Relaxed structures from a DFT study of interstitial Na at the coherent twin boundary on (111) in BN (F-43m)

They can include metastable forms and reference structures, such as a clean host or a free molecule. Learned potentials proposed many of the starting structures, and made any amorphous part.

A guest at one site (B192N192Na, charge +1), relaxed in r2SCAN:
385
Lattice="7.6573 -4.4209 0 0 8.8419 0 0 0 33.382" pbc="T T T"
N 6.38 -2.211 1.526
N -0.001 0 1.525
N 2.551 -0.001 1.526
N 5.103 0 1.525
N 7.656 0 1.526
N 1.275 2.21 1.526
N 3.828 2.21 1.526
N 6.38 2.21 1.526
N 2.551 4.42 1.525
N 5.104 4.421 1.526
N 1.275 6.63 1.526
N 3.828 6.63 1.526
B 7.656 -2.948 2.038
B 3.827 -0.738 2.038
B 6.379 -0.737 2.038
B 2.551 1.473 2.038
B 5.104 1.473 2.038
B 7.656 1.473 2.038
B 1.275 3.684 2.038
B 3.828 3.684 2.038
B 6.381 3.684 2.038
B 2.551 5.893 2.038
B 5.104 5.894 2.038
B 1.275 8.104 2.038
N 7.655 -2.947 3.606
N 3.827 -0.738 3.606
N 6.378 -0.736 3.607
N 2.551 1.473 3.606
N 5.105 1.474 3.606
N 7.656 1.473 3.608
N 1.274 3.684 3.606
N 3.829 3.684 3.606
N 6.382 3.685 3.607
N 2.551 5.892 3.607
N 5.104 5.894 3.608
N 1.275 8.103 3.606
B 6.381 -3.684 4.118
B 5.103 -1.474 4.118
B 7.653 -1.473 4.116
B 1.274 0.736 4.116
B 3.828 0.736 4.116
B 6.38 0.737 4.118
B 2.551 2.948 4.116
B 5.107 2.948 4.116
B 1.275 5.156 4.118
B 3.828 5.156 4.118
B 0 7.368 4.118
B 2.551 7.364 4.116
N 6.381 -3.683 5.691
N 5.102 -1.475 5.691
N 7.651 -1.471 5.685
N 1.273 0.735 5.685
N 3.829 0.735 5.685
N 6.379 0.738 5.691
N 2.551 2.949 5.685
N 5.11 2.95 5.685
N 1.274 5.156 5.691
N 3.829 5.156 5.691
N 0.001 7.367 5.691
N 2.551 7.361 5.685
B 6.377 -2.209 6.201
B 2.551 -0.01 6.188
B 5.104 -0.001 6.198
B 7.653 0.001 6.201
B 1.267 2.214 6.188
B 3.836 2.214 6.188
B 6.383 2.212 6.201
B 2.551 4.421 6.198
B 5.108 4.422 6.201
B 7.656 4.42 6.198
B 1.276 6.627 6.201
B 3.827 6.627 6.201
N 2.551 -0.015 7.748
N 1.263 2.217 7.748
N 3.84 2.217 7.748
N 6.375 -2.209 7.778
N 5.105 -0.001 7.776
N 7.652 0.002 7.778
N 6.385 2.212 7.778
N 2.551 4.422 7.776
N 5.108 4.423 7.778
N 7.655 4.419 7.776
N 1.275 6.625 7.778
N 3.828 6.625 7.778
B 2.551 1.473 8.212
B 7.645 -2.948 8.277
B 3.834 -0.747 8.277
B 6.378 -0.736 8.3
B 5.115 1.472 8.277
B 7.656 1.473 8.3
B 1.27 3.694 8.277
B 3.833 3.694 8.277
B 6.382 3.685 8.3
B 2.551 5.892 8.3
B 5.104 5.894 8.3
B 1.269 8.095 8.277
N 2.551 1.473 9.7
N 7.625 -2.943 9.876
N 3.839 -0.767 9.876
N 6.37 -0.732 9.898
N 5.135 1.478 9.876
N 7.656 1.473 9.896
N 1.255 3.708 9.876
N 3.848 3.708 9.876
N 6.39 3.689 9.898
N 2.551 5.882 9.898
N 5.104 5.894 9.896
N 1.264 8.075 9.876
B 2.551 -0.142 10.313
B 1.153 2.28 10.313
B 3.95 2.28 10.313
B 6.355 -2.202 10.426
B 0 0 10.422
B 5.103 0 10.422
B 7.636 0.016 10.426
B 6.405 2.219 10.426
B 2.551 4.42 10.422
B 5.124 4.437 10.426
B 1.27 6.605 10.426
B 3.832 6.605 10.426
Na 2.551 1.473 11.443
N 6.357 -2.205 12.001
N 5.123 -0.012 12.004
N 7.639 0.017 12.001
N 6.403 2.216 12.001
N 2.551 4.443 12.004
N 5.121 4.438 12.001
N 7.637 4.409 12.004
N 1.269 6.608 12.001
N 3.834 6.608 12.001
N 2.551 -0.16 12.066
N 1.137 2.29 12.066
N 3.966 2.29 12.066
B 6.368 -3.672 12.533
B 5.098 -1.491 12.533
B 6.392 0.749 12.533
B 1.258 5.161 12.533
B 3.845 5.161 12.533
B 0.004 7.351 12.533
B 7.59 -1.436 12.559
B 1.167 0.674 12.625
B 3.936 0.674 12.625
B 5.17 2.985 12.559
B 2.551 3.072 12.625
B 2.551 7.291 12.559
N 6.38 -3.679 14.096
N 5.099 -1.477 14.096
N 7.634 -1.462 14.115
N 1.26 0.727 14.124
N 3.843 0.727 14.124
N 6.38 0.741 14.096
N 2.551 2.964 14.124
N 5.126 2.959 14.115
N 1.271 5.154 14.096
N 3.832 5.154 14.096
N 2.551 7.342 14.115
N 0.004 7.365 14.096
B 7.639 -2.938 14.642
B 3.828 -0.757 14.642
B 6.37 -0.732 14.636
B 2.551 1.473 14.632
B 5.121 1.482 14.642
B 7.656 1.473 14.627
B 1.258 3.694 14.642
B 3.844 3.694 14.642
B 6.39 3.689 14.636
B 2.551 5.883 14.636
B 5.104 5.894 14.627
B 1.275 8.085 14.642
N 7.652 -2.945 16.186
N 3.827 -0.742 16.186
N 6.373 -0.734 16.185
N 2.551 1.473 16.177
N 5.108 1.476 16.186
N 7.656 1.473 16.18
N 1.271 3.686 16.186
N 3.832 3.686 16.186
N 6.387 3.687 16.185
N 2.551 5.886 16.185
N 5.104 5.894 16.18
N 1.276 8.099 16.186
B 6.376 -2.209 16.712
B 0 0 16.714
B 2.551 -0.004 16.71
B 5.103 0 16.714
B 7.652 0.001 16.712
B 1.272 2.211 16.71
B 3.83 2.211 16.71
B 6.384 2.212 16.712
B 2.551 4.42 16.714
B 5.108 4.422 16.712
B 1.275 6.626 16.712
B 3.827 6.626 16.712
N 6.379 -2.21 18.261
N 0 0 18.262
N 2.551 -0.001 18.259
N 5.103 0 18.262
N 7.655 0 18.261
N 1.275 2.21 18.259
N 3.828 2.21 18.259
N 6.381 2.211 18.261
N 2.551 4.419 18.262
N 5.105 4.421 18.261
N 1.275 6.629 18.261
N 3.828 6.629 18.261
B 6.38 -3.684 18.787
B 5.103 -1.474 18.787
B 7.656 -1.474 18.786
B 1.275 0.736 18.786
B 3.827 0.736 18.786
B 6.38 0.737 18.787
B 2.551 2.946 18.786
B 5.105 2.947 18.786
B 1.275 5.157 18.787
B 3.828 5.157 18.787
B 0 7.368 18.787
B 2.551 7.367 18.786
N 6.38 -3.684 20.338
N 5.104 -1.474 20.338
N 7.656 -1.474 20.337
N 1.276 0.736 20.337
N 3.827 0.736 20.337
N 6.38 0.736 20.338
N 2.551 2.946 20.337
N 5.104 2.947 20.337
N 1.275 5.157 20.338
N 3.828 5.157 20.338
N -0.001 7.368 20.338
N 2.551 7.368 20.337
B 7.656 -2.948 20.862
B 3.827 -0.737 20.862
B 6.38 -0.737 20.862
B 2.551 1.473 20.862
B 5.104 1.473 20.862
B 7.656 1.473 20.862
B 1.275 3.683 20.862
B 3.828 3.683 20.862
B 6.38 3.684 20.862
B 2.551 5.894 20.862
B 5.104 5.894 20.862
B 1.275 8.105 20.862
N 7.656 -2.948 22.415
N 3.828 -0.737 22.415
N 6.38 -0.737 22.415
N 2.551 1.473 22.415
N 5.104 1.473 22.415
N 7.656 1.473 22.415
N 1.275 3.683 22.415
N 3.828 3.683 22.415
N 6.38 3.684 22.415
N 2.551 5.894 22.415
N 5.104 5.894 22.415
N 1.275 8.105 22.415
B 6.38 -2.211 22.938
B 2.551 -0.001 22.938
B 5.104 -0.001 22.937
B 7.656 -0.001 22.938
B 1.275 2.21 22.938
B 3.828 2.21 22.938
B 6.38 2.21 22.938
B 2.551 4.42 22.937
B 5.104 4.42 22.938
B 7.656 4.42 22.937
B 1.275 6.631 22.938
B 3.828 6.631 22.938
N 6.38 -2.211 24.492
N 2.551 -0.001 24.492
N 5.104 -0.001 24.492
N 7.656 -0.001 24.492
N 1.275 2.21 24.492
N 3.828 2.21 24.492
N 6.38 2.21 24.492
N 2.551 4.42 24.492
N 5.104 4.42 24.492
N 7.656 4.42 24.492
N 1.275 6.631 24.492
N 3.828 6.631 24.492
B 5.104 -1.474 25.018
B 7.656 -1.474 25.018
B 1.275 0.736 25.018
B 3.828 0.736 25.018
B 6.38 0.736 25.018
B 2.551 2.947 25.018
B 5.104 2.947 25.018
B 7.656 2.947 25.018
B 1.275 5.157 25.018
B 3.828 5.157 25.018
B 6.38 5.157 25.018
B 2.551 7.368 25.018
N 5.104 -1.474 26.587
N 7.656 -1.474 26.587
N 1.275 0.736 26.587
N 3.828 0.736 26.587
N 6.38 0.736 26.587
N 2.551 2.947 26.587
N 5.104 2.947 26.587
N 7.656 2.947 26.587
N 1.275 5.157 26.587
N 3.828 5.157 26.587
N 6.38 5.157 26.587
N 2.551 7.368 26.587
B 6.38 -2.211 27.11
B 2.551 -0.001 27.11
B 5.104 -0.001 27.11
B 7.656 -0.001 27.11
B 1.275 2.21 27.11
B 3.828 2.21 27.11
B 6.38 2.21 27.11
B 2.551 4.42 27.11
B 5.104 4.42 27.11
B 7.656 4.42 27.11
B 1.275 6.631 27.11
B 3.828 6.631 27.11
N 6.38 -2.211 28.668
N 2.551 -0.001 28.668
N 5.104 -0.001 28.668
N 7.656 -0.001 28.668
N 1.275 2.21 28.668
N 3.828 2.21 28.668
N 6.38 2.21 28.668
N 2.551 4.42 28.668
N 5.104 4.42 28.668
N 7.656 4.42 28.668
N 1.275 6.631 28.668
N 3.828 6.631 28.668
B 7.656 -2.948 29.186
B 3.828 -0.737 29.186
B 6.38 -0.737 29.186
B 2.551 1.473 29.186
B 5.104 1.473 29.186
B 7.656 1.473 29.186
B 1.275 3.684 29.186
B 3.828 3.684 29.186
B 6.38 3.684 29.186
B 2.551 5.894 29.186
B 5.104 5.894 29.186
B 1.275 8.104 29.186
N 7.656 -2.948 30.747
N 3.828 -0.737 30.747
N 6.38 -0.737 30.747
N 2.551 1.473 30.747
N 5.104 1.473 30.747
N 7.656 1.473 30.747
N 1.275 3.684 30.747
N 3.828 3.684 30.747
N 6.38 3.684 30.747
N 2.551 5.894 30.747
N 5.104 5.894 30.747
N 1.275 8.104 30.747
B 5.104 -1.474 31.263
B 7.656 -1.474 31.263
B 1.275 0.736 31.263
B 3.828 0.736 31.263
B 6.38 0.736 31.263
B 2.551 2.947 31.263
B 5.104 2.947 31.263
B 7.656 2.947 31.263
B 1.275 5.157 31.263
B 3.828 5.157 31.263
B 6.38 5.157 31.263
B 2.551 7.368 31.263
N 5.104 -1.474 32.827
N 7.656 -1.474 32.827
N 1.275 0.736 32.827
N 3.828 0.736 32.827
N 6.38 0.736 32.827
N 2.551 2.947 32.827
N 5.104 2.947 32.827
N 7.656 2.947 32.827
N 1.275 5.157 32.827
N 3.828 5.157 32.827
N 6.38 5.157 32.827
N 2.551 7.368 32.827
B 6.38 -2.211 33.341
B 2.551 -0.001 33.341
B 5.104 0 33.341
B 7.656 0 33.341
B 1.275 2.21 33.341
B 3.828 2.21 33.341
B 6.38 2.21 33.341
B 2.551 4.42 33.341
B 5.104 4.42 33.341
B 7.656 4.42 33.341
B 1.275 6.631 33.341
B 3.828 6.631 33.341

A guest at one site (B192N192Na, charge +1), relaxed in r2SCAN:
385
Lattice="7.6573 -4.4209 0 0 8.8419 0 0 0 33.382" pbc="T T T"
N 7.649 -4.415 1.52
N 6.371 -2.205 1.523
N 2.553 0 1.533
N 5.113 0.005 1.52
N 1.267 2.215 1.52
N 3.838 2.215 1.52
N 6.391 2.216 1.523
N 0 4.421 1.531
N 2.553 4.409 1.523
N 5.105 4.421 1.531
N 1.277 6.621 1.52
N 3.828 6.621 1.52
B 7.637 -2.936 2.014
B 3.844 -0.746 2.02
B 6.383 -0.732 2.044
B 2.553 1.491 2.02
B 5.125 1.485 2.014
B 1.271 3.683 2.044
B 3.834 3.683 2.044
B 6.379 3.689 2.044
B 0.003 5.89 2.044
B 2.553 5.871 2.014
B 5.102 5.89 2.044
B 1.261 8.096 2.02
N 7.588 -2.908 3.598
N 3.895 -0.775 3.568
N 6.386 -0.728 3.627
N 2.553 1.549 3.568
N 5.174 1.513 3.598
N 1.266 3.683 3.627
N 3.839 3.683 3.627
N 6.377 3.693 3.627
N 2.553 5.815 3.598
N 0.006 5.886 3.627
N 5.099 5.886 3.627
N 1.21 8.067 3.568
B 5.128 -1.487 4.148
B 1.102 0.837 4.072
B 4.003 0.837 4.072
B 7.635 2.934 4.148
B 2.553 2.973 4.148
B 2.553 7.167 4.072
B 7.642 -1.445 4.157
B 6.414 0.735 4.157
B 5.12 2.976 4.157
B 1.259 5.129 4.157
B 3.846 5.129 4.157
B 6.348 5.156 4.157
Na 2.553 0 4.692
N 5.101 -1.472 5.725
N 7.647 -1.464 5.725
N 6.395 0.74 5.725
N 2.553 2.943 5.725
N 5.115 2.957 5.725
N 1.273 5.143 5.725
N 3.832 5.143 5.725
N 6.367 5.161 5.725
N 0.004 7.37 5.725
N 1.204 0.778 5.788
N 3.901 0.778 5.787
N 2.553 7.284 5.788
B 6.375 -2.207 6.257
B 5.135 0.003 6.275
B 1.258 2.234 6.275
B 3.847 2.234 6.275
B 6.387 2.213 6.257
B 0 4.421 6.258
B 2.553 4.414 6.257
B 5.105 4.421 6.258
B 7.627 4.424 6.275
B 1.264 6.603 6.275
B 3.841 6.603 6.275
B 2.553 0 6.477
N 6.382 -2.212 7.817
N 5.114 -0.004 7.83
N 1.275 2.22 7.83
N 3.83 2.22 7.83
N 6.38 2.209 7.817
N 0 4.421 7.818
N 2.553 4.422 7.817
N 5.105 4.421 7.818
N 7.649 4.417 7.83
N 1.269 6.625 7.83
N 3.836 6.625 7.83
N 2.553 0 7.906
B 7.654 -2.946 8.359
B 3.853 -0.751 8.385
B 6.387 -0.74 8.358
B 2.553 1.502 8.385
B 5.108 1.475 8.359
B 7.652 1.469 8.358
B 1.275 3.69 8.358
B 3.83 3.69 8.358
B 6.375 3.681 8.358
B 2.553 5.89 8.359
B 5.11 5.89 8.358
B 1.252 8.091 8.385
N 5.108 -2.949 9.922
N 3.835 -0.741 9.933
N 6.384 -0.739 9.922
N 0 1.473 9.922
N 2.553 1.481 9.933
N 5.105 1.473 9.922
N 7.654 1.471 9.922
N 1.276 3.687 9.922
N 3.829 3.687 9.922
N 6.378 3.682 9.922
N 2.553 5.894 9.922
N 1.27 8.101 9.933
B 6.382 -2.211 10.454
B 2.553 0 10.46
B 5.11 0 10.457
B 1.274 2.215 10.457
B 3.831 2.215 10.457
B 6.38 2.21 10.454
B 0 4.421 10.454
B 2.553 4.422 10.454
B 5.105 4.421 10.454
B 7.652 4.421 10.457
B 1.274 6.626 10.457
B 3.831 6.626 10.457
N 7.656 -4.421 12.005
N 6.381 -2.211 12.004
N 2.553 0 12.004
N 5.107 0 12.005
N 1.275 2.211 12.005
N 3.83 2.211 12.005
N 6.381 2.21 12.004
N 0 4.421 12.004
N 2.552 4.421 12.004
N 5.105 4.421 12.004
N 1.276 6.629 12.005
N 3.829 6.629 12.005
B 6.38 -3.684 12.531
B 5.106 -1.474 12.53
B 1.275 0.737 12.531
B 3.83 0.737 12.531
B 6.382 0.737 12.531
B -0.001 2.948 12.531
B 2.553 2.948 12.53
B 5.106 2.948 12.531
B 1.276 5.156 12.531
B 3.829 5.156 12.531
B -0.001 7.367 12.53
B 2.553 7.366 12.531
N 6.381 -3.684 14.082
N 2.553 -1.474 14.082
N 5.105 -1.474 14.082
N 1.276 0.737 14.082
N 3.829 0.737 14.082
N 6.381 0.737 14.082
N 0 2.947 14.082
N 2.553 2.947 14.082
N 5.105 2.947 14.082
N 1.276 5.157 14.082
N 3.829 5.157 14.082
N 0 7.368 14.082
B 5.105 -2.948 14.607
B 1.276 -0.737 14.606
B 3.829 -0.737 14.606
B 6.381 -0.737 14.607
B 0 1.473 14.607
B 2.553 1.473 14.606
B 5.105 1.473 14.607
B 1.276 3.684 14.607
B 3.829 3.684 14.607
B 6.381 3.684 14.607
B 0 5.894 14.607
B 2.553 5.894 14.607
N 5.105 -2.948 16.16
N 1.276 -0.737 16.16
N 3.829 -0.737 16.16
N 6.381 -0.737 16.16
N 0 1.473 16.16
N 2.553 1.473 16.16
N 5.105 1.473 16.16
N 1.276 3.684 16.16
N 3.829 3.684 16.16
N 6.381 3.684 16.16
N 0 5.894 16.16
N 2.553 5.894 16.16
B 3.829 -2.211 16.683
B 6.381 -2.211 16.683
B 0 0 16.683
B 2.553 0 16.683
B 5.105 0 16.683
B 1.276 2.21 16.683
B 3.829 2.21 16.683
B 6.381 2.21 16.683
B 0 4.421 16.683
B 2.553 4.421 16.683
B 5.105 4.421 16.683
B 1.276 6.631 16.683
N 3.829 -2.211 18.239
N 6.381 -2.211 18.239
N 0 0 18.239
N 2.553 0 18.239
N 5.105 0 18.239
N 1.276 2.21 18.239
N 3.829 2.21 18.239
N 6.381 2.21 18.239
N 0 4.421 18.239
N 2.553 4.421 18.239
N 5.105 4.421 18.239
N 1.276 6.631 18.239
B 6.381 -3.684 18.76
B 2.553 -1.474 18.76
B 5.105 -1.474 18.76
B 1.276 0.736 18.76
B 3.829 0.736 18.76
B 6.381 0.736 18.76
B 0 2.947 18.76
B 2.553 2.947 18.76
B 5.105 2.947 18.76
B 1.276 5.157 18.76
B 3.829 5.157 18.76
B 0 7.368 18.76
N 6.381 -3.684 20.318
N 2.553 -1.474 20.318
N 5.105 -1.474 20.318
N 1.276 0.736 20.318
N 3.829 0.736 20.318
N 6.381 0.736 20.318
N 0 2.947 20.318
N 2.553 2.947 20.318
N 5.105 2.947 20.318
N 1.276 5.157 20.318
N 3.829 5.157 20.318
N 0 7.368 20.318
B 5.105 -2.948 20.837
B 1.276 -0.737 20.837
B 3.829 -0.737 20.837
B 6.381 -0.737 20.837
B 0 1.473 20.837
B 2.553 1.473 20.837
B 5.105 1.473 20.837
B 1.276 3.684 20.837
B 3.829 3.684 20.837
B 6.381 3.684 20.837
B 0 5.894 20.837
B 2.553 5.894 20.837
N 5.105 -2.948 22.398
N 1.276 -0.737 22.398
N 3.829 -0.737 22.398
N 6.381 -0.737 22.398
N 0 1.473 22.398
N 2.553 1.473 22.398
N 5.105 1.473 22.398
N 1.276 3.684 22.398
N 3.829 3.684 22.398
N 6.381 3.684 22.398
N 0 5.894 22.398
N 2.553 5.894 22.398
B 3.829 -2.211 22.915
B 6.381 -2.211 22.915
B 0 0 22.915
B 2.553 0 22.915
B 5.105 0 22.915
B 1.276 2.21 22.915
B 3.829 2.21 22.915
B 6.381 2.21 22.915
B 0 4.421 22.915
B 2.553 4.421 22.915
B 5.105 4.421 22.915
B 1.276 6.631 22.915
N 3.829 -2.211 24.477
N 6.381 -2.211 24.477
N 0 0 24.477
N 2.553 0 24.477
N 5.105 0 24.477
N 1.276 2.21 24.477
N 3.829 2.21 24.477
N 6.381 2.21 24.477
N 0 4.421 24.477
N 2.553 4.421 24.477
N 5.105 4.421 24.477
N 1.276 6.631 24.477
B 6.381 -3.684 24.998
B 2.553 -1.474 24.997
B 5.105 -1.474 24.998
B 1.276 0.736 24.997
B 3.829 0.736 24.997
B 6.381 0.736 24.998
B 0 2.947 24.998
B 2.553 2.947 24.998
B 5.105 2.947 24.998
B 1.276 5.157 24.998
B 3.829 5.157 24.998
B 0 7.368 24.998
N 6.381 -3.684 26.575
N 2.553 -1.474 26.575
N 5.105 -1.474 26.575
N 1.276 0.736 26.575
N 3.829 0.736 26.575
N 6.381 0.736 26.575
N 0 2.947 26.575
N 2.553 2.947 26.575
N 5.105 2.947 26.575
N 1.276 5.157 26.575
N 3.829 5.157 26.575
N 0 7.368 26.575
B 3.829 -2.211 27.092
B 6.381 -2.211 27.092
B 0 0 27.092
B 2.553 0 27.092
B 5.105 0 27.092
B 1.276 2.21 27.092
B 3.829 2.21 27.092
B 6.381 2.21 27.092
B 0 4.421 27.092
B 2.553 4.421 27.092
B 5.105 4.421 27.092
B 1.276 6.631 27.092
N 3.829 -2.211 28.658
N 6.381 -2.211 28.658
N 0 0 28.658
N 2.553 0 28.658
N 5.105 0 28.658
N 1.276 2.21 28.658
N 3.829 2.21 28.658
N 6.381 2.21 28.658
N 0 4.421 28.658
N 2.553 4.42 28.658
N 5.105 4.421 28.658
N 1.276 6.631 28.658
B 5.105 -2.948 29.17
B 1.277 -0.737 29.17
B 3.829 -0.737 29.17
B 6.381 -0.737 29.17
B 0 1.473 29.171
B 2.553 1.473 29.17
B 5.105 1.473 29.171
B 1.276 3.684 29.17
B 3.829 3.684 29.17
B 6.381 3.684 29.17
B 0 5.894 29.17
B 2.553 5.894 29.171
N 5.104 -2.948 30.74
N 1.277 -0.737 30.74
N 3.828 -0.737 30.74
N 6.381 -0.737 30.74
N 0 1.474 30.741
N 2.553 1.473 30.74
N 5.105 1.474 30.741
N 1.276 3.683 30.74
N 3.829 3.683 30.74
N 6.382 3.684 30.74
N 0.001 5.894 30.74
N 2.553 5.894 30.741
B 5.104 -1.473 31.25
B 2.553 2.946 31.25
B 0.001 7.368 31.25
B 6.38 -3.684 31.25
B 2.553 -1.474 31.251
B 7.656 -1.473 31.25
B 1.276 0.736 31.251
B 3.829 0.736 31.251
B 6.382 0.737 31.25
B 5.106 2.948 31.25
B 1.276 5.156 31.25
B 3.829 5.156 31.25
N 6.379 -3.683 32.822
N 5.103 -1.473 32.821
N 7.655 -1.473 32.822
N 1.275 0.737 32.824
N 3.83 0.737 32.824
N 6.384 0.738 32.822
N 2.553 2.945 32.821
N 5.108 2.948 32.822
N 1.277 5.154 32.822
N 3.828 5.154 32.822
N 0.002 7.369 32.821
N 2.553 7.367 32.824
B 7.654 -4.419 33.329
B 6.376 -2.208 33.33
B 2.553 0 33.336
B 5.109 0.002 33.329
B 1.272 2.212 33.329
B 3.833 2.212 33.329
B 6.387 2.213 33.33
B 0 4.421 33.334
B 2.553 4.414 33.33
B 5.105 4.421 33.334
B 1.277 6.627 33.329
B 3.828 6.627 33.329
